Relaxed structures from a DFT study of interstitial H in amorphous In-Ga-Zn oxide (In:Ga:Zn = 1:2:1)

They can include metastable forms and reference structures, such as a clean host or a free molecule. Learned potentials proposed many of the starting structures, and made any amorphous part.

A periodic cell (Ga36HIn18O99Zn18, charge -1), relaxed in HSE06:
172
Lattice="12.8828 0 0 0 12.8828 0 0 0 12.8828" pbc="T T T"
O 11.352 0.12 0.116
O 3.65 5.571 0.357
Ga 1.293 9.324 0.403
O 3.376 2.663 0.603
Ga 4.604 7.152 0.842
Zn 4.832 1.314 0.941
O 12.732 5.233 0.869
O 9.479 6.803 0.856
O 10.265 10.013 0.902
In 1.692 6.364 1.011
O 6.386 6.621 1.104
In 11.086 8.14 1.113
O 8.722 2.047 1.322
Ga 9.38 3.799 1.384
Ga 6.237 4.775 1.491
In 8.364 10.449 1.509
Ga 2.371 12.035 1.476
Zn 12.291 1.004 1.552
Ga 5.29 11.143 1.649
O 6.936 11.914 1.599
O 0.322 8.174 1.655
O 2.254 10.237 1.702
O 4.09 12.535 1.912
O 3.21 7.502 1.973
O 7.922 4.655 2.18
O 1.097 0.158 2.341
Zn 3.312 3.831 2.335
Zn 8.196 6.802 2.328
O 5.905 1.778 2.506
O 5.206 9.548 2.488
Ga 12.528 4.418 2.567
O 10.645 3.896 2.716
O 1.725 4.95 2.667
Ga 7.684 1.454 2.75
O 7.891 8.751 2.789
O 12.826 2.579 2.863
O 4.996 4.762 2.87
Zn 3.333 9.138 2.921
O 11.091 8.051 3.257
O 11.147 0.303 3.363
Ga 12.839 8.614 3.44
O 9.622 10.739 3.401
Ga 1.436 1.691 3.477
O 3.073 2.394 3.62
Ga 6.371 8.979 3.873
Zn 12.81 12.159 3.894
O 7.993 0.081 3.969
Zn 4.668 1.289 3.976
In 10.718 2.26 4.082
O 12.391 5.422 4.131
O 8.865 6.435 4.087
O 0.17 10.3 4.11
O 8.517 2.572 4.155
Zn 8.288 4.477 4.267
In 9.48 8.935 4.328
Ga 5.154 5.698 4.447
Ga 9.69 12.256 4.357
O 5.382 7.532 4.47
In 1.547 5.753 4.589
O 1.109 7.793 4.643
Zn 10.747 6.141 4.711
O 3.33 9.605 4.803
O 3.623 12.661 4.846
O 0.8 0.785 4.925
O 5.989 10.551 4.898
O 6.658 5.084 5.378
O 3.52 5.911 5.379
Ga 4.3 11.06 5.423
O 7.672 8.726 5.477
O 10 0.703 5.728
O 5.621 1.744 5.732
In 7.789 1.109 5.812
O 1.464 4.027 5.833
In 1.359 9.609 5.784
O 11.392 2.917 5.931
Ga 2.152 0.177 6.005
O 10.268 7.75 5.955
O 9.437 4.969 6.059
In 8.154 6.709 6.102
In 4.031 7.868 6.119
O 9.099 11.089 6.086
Ga 7.299 10.608 6.209
O 1.307 11.559 6.532
Zn 6.361 3.493 6.591
Ga 0.045 3.502 6.828
O 6.72 12.432 6.848
In 3.079 3.421 6.935
Ga 4.918 0.543 7.066
Ga 11.313 1.167 7.053
O 3.12 1.334 7.097
O 12.591 9.352 7.078
O 4.257 11.546 7.226
O 7.866 2.538 7.336
O 2.832 9.087 7.278
Ga 10.113 3.922 7.372
Ga 11.019 8.501 7.418
O 0.216 1.749 7.502
O 4.838 4.072 7.532
O 5.337 7.235 7.597
O 11.367 12.296 7.728
O 11.921 4.723 7.787
Ga 9.729 11.437 7.804
O 6.853 9.953 7.879
O 10.365 2.243 8.236
O 8.021 7.067 8.175
In 0.073 11.071 8.199
Ga 6.613 8.26 8.436
O 10.156 9.771 8.481
O 1.895 3.758 8.64
Ga 3.24 10.336 8.648
Zn 5.188 5.544 8.656
O 5.426 0.823 8.894
O 11.127 7.373 8.893
In 6.22 11.676 8.928
O 8.627 12.439 8.944
O 9.44 4.491 9.058
In 8.555 1.675 9.153
Ga 12.115 5.886 9.197
O 1.825 11.397 9.193
In 1.115 1.739 9.351
Ga 8.315 5.831 9.527
O 0.974 6.437 9.593
Ga 2.246 5.075 9.87
O 6.68 5.067 9.859
O 2.942 8.711 9.853
O 4.452 10.998 9.887
O 3.843 5.985 10.021
O 0.115 9.471 10.053
Zn 10.62 3.441 10.246
O 6.008 8.316 10.157
O 0.016 0.081 10.377
Ga 4.531 1.473 10.366
O 12.511 2.747 10.428
Ga 1.31 8.115 10.415
In 10.992 8.916 10.383
O 2.711 1.332 10.531
Ga 4.271 7.702 10.556
O 4.647 3.296 10.684
O 6.996 11 10.719
O 11.572 5.189 10.821
Zn 8.865 11.539 10.752
O 7.545 2.261 10.858
O 10.142 1.673 10.953
Ga 6.449 3.688 11.04
O 10.584 10.803 11.036
O 8.774 6.565 11.123
In 1.046 11.331 11.152
Ga 11.87 1.15 11.475
O 2.021 4.308 11.53
Zn 3.905 11.784 11.578
Ga 6.12 9.575 11.673
O 5.136 0.622 11.94
H 2.301 10.099 11.901
O 11.283 7.627 11.983
In 0 4.01 12.088
Ga 10.287 5.997 12.078
O 1.531 7.76 12.243
Ga 3.836 4.023 12.256
O 4.727 8.204 12.254
Zn 8.869 1.401 12.378
Zn 2.062 1.57 12.413
Zn 6.69 12.312 12.368
O 8.598 12.402 12.456
O 10.07 4.223 12.648
Zn 7.835 7.38 12.62
O 2.306 12.503 12.566
O 5.157 10.844 12.698
O 0.197 2.043 12.843
O 5.874 3.962 12.798
O 7.552 9.222 12.768
O 12.851 10.553 12.811
Ga 11.114 11.223 12.75
